Relaxed structures from a DFT study of AlMe2Cl adsorbed on Ge(111), with one Cl on each top Ge atom

They can include metastable forms and reference structures, such as a clean host or a free molecule. Learned potentials proposed many of the starting structures, and made any amorphous part.

A slab (AlC2Cl10Ge54H15), relaxed in r2SCAN+rVV10 with the first 27 atoms held:
82
Lattice="11.9997 0 0 -5.9999 10.3921 0 0 0 32" pbc="T T F"
H 0 0 5
H 4 0 5
H 8 0 5
H -2 3.464 5
H 2 3.464 5
H 6 3.464 5
H -4 6.928 5
H 0 6.928 5
H 4 6.928 5
Ge 0 0 6.541
Ge 4 0 6.541
Ge 8 0 6.541
Ge -2 3.464 6.541
Ge 2 3.464 6.541
Ge 6 3.464 6.541
Ge -4 6.928 6.541
Ge 0 6.928 6.541
Ge 4 6.928 6.541
Ge 0 2.309 7.357
Ge 4 2.309 7.357
Ge 8 2.309 7.357
Ge -2 5.773 7.357
Ge 2 5.773 7.357
Ge 6 5.773 7.357
Ge -4 9.237 7.357
Ge 0 9.237 7.357
Ge 4 9.237 7.357
Ge 0.002 2.308 9.793
Ge 4.001 2.308 9.793
Ge 8.002 2.308 9.793
Ge -1.998 5.771 9.793
Ge 2.002 5.77 9.793
Ge 6.002 5.771 9.794
Ge -3.998 9.237 9.793
Ge 0.001 9.236 9.792
Ge 4.003 9.236 9.793
Ge 2.003 1.153 10.617
Ge 6.003 1.153 10.611
Ge 10.003 1.152 10.612
Ge 0.003 4.615 10.615
Ge 4.004 4.615 10.615
Ge 8.003 4.616 10.616
Ge -1.997 8.08 10.614
Ge 2.004 8.079 10.608
Ge 6.004 8.08 10.615
Ge 2.003 1.157 13.067
Ge 6.001 1.152 13.058
Ge 10.006 1.151 13.06
Ge 0.004 4.613 13.063
Ge 4.004 4.614 13.063
Ge 8.004 4.615 13.065
Ge -1.998 8.08 13.062
Ge 2.005 8.07 13.054
Ge 6.006 8.081 13.063
Ge -1.995 3.458 13.843
Ge 6.006 3.459 13.842
Ge -3.994 6.924 13.842
Ge 0.003 6.923 13.835
Ge 4.008 6.923 13.838
Ge -5.994 10.388 13.843
Ge -1.996 10.389 13.838
Ge 2.004 10.381 13.817
Ge 2.006 3.464 13.85
Cl 8.004 0 15.986
Cl -1.989 3.45 15.996
Cl 2.01 3.478 16.001
Cl 6.009 3.452 15.996
Cl -3.99 6.926 15.996
Cl 0.031 6.915 15.989
Cl 3.984 6.914 15.992
Cl -1.979 10.389 15.992
Cl 5.994 10.386 15.997
H 4.314 9.097 18.23
H -0.576 8.962 18.316
H 6.148 0.157 18.613
H 9.573 0.233 18.722
Al 1.893 8.681 18.887
C 0.139 9.507 18.938
C 3.622 9.556 18.941
Cl 1.931 6.564 19.002
H 4.071 9.441 19.933
H -0.256 9.485 19.96

A slab (AlC2Cl10Ge54H15), relaxed in r2SCAN+rVV10 with the first 27 atoms held:
82
Lattice="11.9997 0 0 -5.9999 10.3921 0 0 0 32" pbc="T T F"
H 0 0 5
H 4 0 5
H 8 0 5
H -2 3.464 5
H 2 3.464 5
H 6 3.464 5
H -4 6.928 5
H 0 6.928 5
H 4 6.928 5
Ge 0 0 6.541
Ge 4 0 6.541
Ge 8 0 6.541
Ge -2 3.464 6.541
Ge 2 3.464 6.541
Ge 6 3.464 6.541
Ge -4 6.928 6.541
Ge 0 6.928 6.541
Ge 4 6.928 6.541
Ge 0 2.309 7.357
Ge 4 2.309 7.357
Ge 8 2.309 7.357
Ge -2 5.773 7.357
Ge 2 5.773 7.357
Ge 6 5.773 7.357
Ge -4 9.237 7.357
Ge 0 9.237 7.357
Ge 4 9.237 7.357
Ge 0.003 2.306 9.793
Ge 4.003 2.307 9.794
Ge 8.002 2.307 9.794
Ge -1.998 5.771 9.793
Ge 2.004 5.772 9.793
Ge 6.002 5.773 9.794
Ge -3.998 9.235 9.793
Ge 0.003 9.236 9.793
Ge 4.004 9.236 9.793
Ge 2.005 1.151 10.614
Ge 6.004 1.152 10.616
Ge 10.004 1.151 10.615
Ge 0.005 4.615 10.608
Ge 4.005 4.616 10.615
Ge 8.003 4.616 10.614
Ge -1.996 8.08 10.613
Ge 2.005 8.081 10.612
Ge 6.004 8.08 10.62
Ge 2.005 1.149 13.062
Ge 6.006 1.151 13.065
Ge 10.006 1.151 13.063
Ge 0.007 4.61 13.054
Ge 4.008 4.616 13.064
Ge 8.004 4.617 13.062
Ge -1.998 8.081 13.061
Ge 2.008 8.081 13.06
Ge 6.005 8.084 13.072
Ge -1.993 3.461 13.834
Ge 2.009 3.458 13.835
Ge 6.008 3.46 13.843
Ge -3.993 6.923 13.844
Ge 0.007 6.92 13.82
Ge 4.007 6.924 13.843
Ge -1.993 10.388 13.843
Ge 2.007 10.389 13.844
Ge 0.007 0.001 13.853
Cl 0.011 0.021 16.003
Cl -1.963 3.447 15.989
Cl 1.99 3.438 15.99
Cl 6.012 3.461 15.998
Cl -3.971 6.912 15.998
Cl 0.02 6.922 15.986
Cl 3.996 6.921 15.998
Cl -1.991 10.38 15.997
Cl 2.013 10.382 15.997
H 2.282 5.568 18.177
H -2.638 5.233 18.491
H -1.876 6.83 18.469
H 1.502 7.026 18.794
Al -0.108 5.026 18.88
C -1.862 5.849 18.948
C 1.596 5.948 18.937
Cl -0.03 2.91 18.997
H 2.079 5.781 19.906
H -2.151 5.999 19.994

A slab (AlC2Cl10Ge54H15), relaxed in r2SCAN+rVV10 with the first 27 atoms held:
82
Lattice="11.9997 0 0 -5.9999 10.3921 0 0 0 32" pbc="T T F"
H 0 0 5
H 4 0 5
H 8 0 5
H -2 3.464 5
H 2 3.464 5
H 6 3.464 5
H -4 6.928 5
H 0 6.928 5
H 4 6.928 5
Ge 0 0 6.541
Ge 4 0 6.541
Ge 8 0 6.541
Ge -2 3.464 6.541
Ge 2 3.464 6.541
Ge 6 3.464 6.541
Ge -4 6.928 6.541
Ge 0 6.928 6.541
Ge 4 6.928 6.541
Ge 0 2.309 7.357
Ge 4 2.309 7.357
Ge 8 2.309 7.357
Ge -2 5.773 7.357
Ge 2 5.773 7.357
Ge 6 5.773 7.357
Ge -4 9.237 7.357
Ge 0 9.237 7.357
Ge 4 9.237 7.357
Ge 0.003 2.309 9.793
Ge 4.004 2.308 9.793
Ge 8.003 2.308 9.793
Ge -1.997 5.771 9.793
Ge 2.002 5.772 9.794
Ge 6.003 5.77 9.793
Ge -3.997 9.235 9.792
Ge 0.004 9.236 9.793
Ge 4.002 9.235 9.793
Ge 2.005 1.152 10.611
Ge 6.005 1.152 10.615
Ge 10.004 1.152 10.614
Ge 0.004 4.617 10.616
Ge 4.004 4.616 10.616
Ge 8.005 4.615 10.615
Ge -1.995 8.079 10.609
Ge 2.004 8.08 10.616
Ge 6.004 8.08 10.611
Ge 2.011 1.155 13.058
Ge 6.008 1.152 13.064
Ge 10.005 1.152 13.063
Ge 0.005 4.619 13.065
Ge 4.006 4.616 13.065
Ge 8.006 4.613 13.064
Ge -1.994 8.079 13.055
Ge 2.002 8.079 13.065
Ge 6.005 8.073 13.058
Ge -1.991 3.46 13.844
Ge 2.005 3.462 13.841
Ge 6.007 3.46 13.844
Ge -3.991 6.923 13.834
Ge 0.003 6.926 13.849
Ge 4.004 6.925 13.842
Ge -5.988 10.385 13.821
Ge -1.991 10.386 13.834
Ge 2.009 10.386 13.844
Cl 0.002 -0.001 15.989
Cl 2.003 3.448 15.995
Cl -1.986 3.456 15.998
Cl 6.008 3.46 15.998
Cl -3.967 6.934 15.988
Cl -0.011 6.934 15.999
Cl 4.017 6.935 15.996
Cl -1.987 10.36 15.988
Cl 2.015 10.385 15.998
H 2.458 1.403 18.247
H 6.013 7.566 18.252
H 0.751 1.537 18.686
H 5.046 8.98 18.689
C 1.69 1.036 18.932
C 5.948 8.416 18.935
Al -4.441 9.495 18.876
Cl -2.608 8.436 18.988
H 1.985 1.362 19.935
H 5.814 8 19.939

A slab (AlC2Cl10Ge54H15), relaxed in r2SCAN+rVV10 with the first 27 atoms held:
82
Lattice="11.9997 0 0 -5.9999 10.3921 0 0 0 32" pbc="T T F"
H 0 0 5
H 4 0 5
H 8 0 5
H -2 3.464 5
H 2 3.464 5
H 6 3.464 5
H -4 6.928 5
H 0 6.928 5
H 4 6.928 5
Ge 0 0 6.541
Ge 4 0 6.541
Ge 8 0 6.541
Ge -2 3.464 6.541
Ge 2 3.464 6.541
Ge 6 3.464 6.541
Ge -4 6.928 6.541
Ge 0 6.928 6.541
Ge 4 6.928 6.541
Ge 0 2.309 7.357
Ge 4 2.309 7.357
Ge 8 2.309 7.357
Ge -2 5.773 7.357
Ge 2 5.773 7.357
Ge 6 5.773 7.357
Ge -4 9.237 7.357
Ge 0 9.237 7.357
Ge 4 9.237 7.357
Ge 0.004 2.308 9.793
Ge 4.002 2.308 9.793
Ge 8.003 2.308 9.792
Ge -1.996 5.772 9.793
Ge 2.003 5.772 9.793
Ge 6.002 5.772 9.793
Ge -3.997 9.235 9.794
Ge 0.002 9.235 9.794
Ge 4.004 9.235 9.794
Ge 2.005 1.151 10.616
Ge 6.004 1.152 10.611
Ge 10.005 1.152 10.611
Ge 0.005 4.617 10.615
Ge 4.004 4.617 10.615
Ge 8.005 4.617 10.61
Ge -1.996 8.079 10.616
Ge 2.005 8.08 10.614
Ge 6.005 8.079 10.616
Ge 2.006 1.152 13.065
Ge 6 1.154 13.059
Ge 10.012 1.154 13.059
Ge 0.008 4.618 13.064
Ge 4.005 4.617 13.064
Ge 8.006 4.615 13.055
Ge -1.996 8.077 13.066
Ge 2.006 8.079 13.064
Ge 6.009 8.077 13.065
Ge 8.008 0.002 13.822
Ge -1.993 3.462 13.835
Ge 2.008 3.46 13.844
Ge 6.008 3.461 13.835
Ge -3.992 6.919 13.849
Ge 0.007 6.926 13.844
Ge 4.009 6.926 13.844
Ge -5.991 10.385 13.841
Ge -1.994 10.385 13.841
Cl 2.012 3.454 15.998
Cl 6.033 3.47 15.989
Cl 9.989 3.472 15.989
Cl 0.012 6.924 15.998
Cl 4.012 6.923 15.998
Cl 8.012 6.896 16
Cl -1.975 10.384 15.996
Cl 2.011 10.377 15.99
Cl 5.999 10.385 15.996
H 5.584 1.391 18.253
H 10.47 1.422 18.263
H 0.331 10.243 18.697
H 3.736 10.265 18.692
C 6.288 0.915 18.941
C 9.767 0.935 18.943
Al 8.023 1.78 18.885
Cl 8.01 3.897 18.995
H 5.856 1.007 19.943
H 10.192 1.025 19.948

A slab (AlC2Cl10Ge54H15), relaxed in r2SCAN+rVV10 with the first 27 atoms held:
82
Lattice="11.9997 0 0 -5.9999 10.3921 0 0 0 32" pbc="T T F"
H 0 0 5
H 4 0 5
H 8 0 5
H -2 3.464 5
H 2 3.464 5
H 6 3.464 5
H -4 6.928 5
H 0 6.928 5
H 4 6.928 5
Ge 0 0 6.541
Ge 4 0 6.541
Ge 8 0 6.541
Ge -2 3.464 6.541
Ge 2 3.464 6.541
Ge 6 3.464 6.541
Ge -4 6.928 6.541
Ge 0 6.928 6.541
Ge 4 6.928 6.541
Ge 0 2.309 7.357
Ge 4 2.309 7.357
Ge 8 2.309 7.357
Ge -2 5.773 7.357
Ge 2 5.773 7.357
Ge 6 5.773 7.357
Ge -4 9.237 7.357
Ge 0 9.237 7.357
Ge 4 9.237 7.357
Ge 0.004 2.308 9.793
Ge 4.003 2.308 9.793
Ge 8.001 2.308 9.793
Ge -1.997 5.771 9.794
Ge 2.004 5.771 9.794
Ge 6.002 5.771 9.793
Ge -3.996 9.235 9.793
Ge 0.003 9.236 9.794
Ge 4.002 9.235 9.793
Ge 2.005 1.152 10.612
Ge 6.003 1.152 10.614
Ge 10.004 1.152 10.608
Ge 0.005 4.616 10.614
Ge 4.005 4.615 10.618
Ge 8.004 4.617 10.614
Ge -1.995 8.08 10.616
Ge 2.004 8.079 10.614
Ge 6.005 8.079 10.612
Ge 2.008 1.153 13.06
Ge 6.005 1.152 13.062
Ge 9.998 1.155 13.055
Ge 0.008 4.616 13.063
Ge 4.011 4.612 13.068
Ge 8.005 4.616 13.062
Ge -1.994 8.079 13.065
Ge 2.006 8.077 13.063
Ge 6.005 8.076 13.06
Ge -1.992 3.462 13.836
Ge 2.009 3.46 13.841
Ge -3.992 6.924 13.843
Ge 0.008 6.923 13.843
Ge 4.008 6.922 13.841
Ge -5.998 10.391 13.819
Ge -1.993 10.387 13.842
Ge 2.006 10.386 13.837
Ge 6.012 3.457 13.851
Cl 8.013 0.018 15.991
Cl 2.006 3.444 15.996
Cl 6.031 3.446 16.001
Cl 9.99 3.443 15.99
Cl -3.993 6.922 15.996
Cl 0.016 6.918 15.997
Cl 4.019 6.933 15.996
Cl -5.984 10.383 15.987
Cl -1.991 10.389 15.996
H 0.042 2.815 18.284
H 3.596 8.967 18.261
H 1.015 1.389 18.667
H 5.308 8.829 18.682
Al 10.505 0.872 18.884
C 0.118 1.948 18.943
C 4.372 9.33 18.939
Cl 8.674 1.934 18.995
H 4.087 9.002 19.944
H 0.27 2.336 19.956
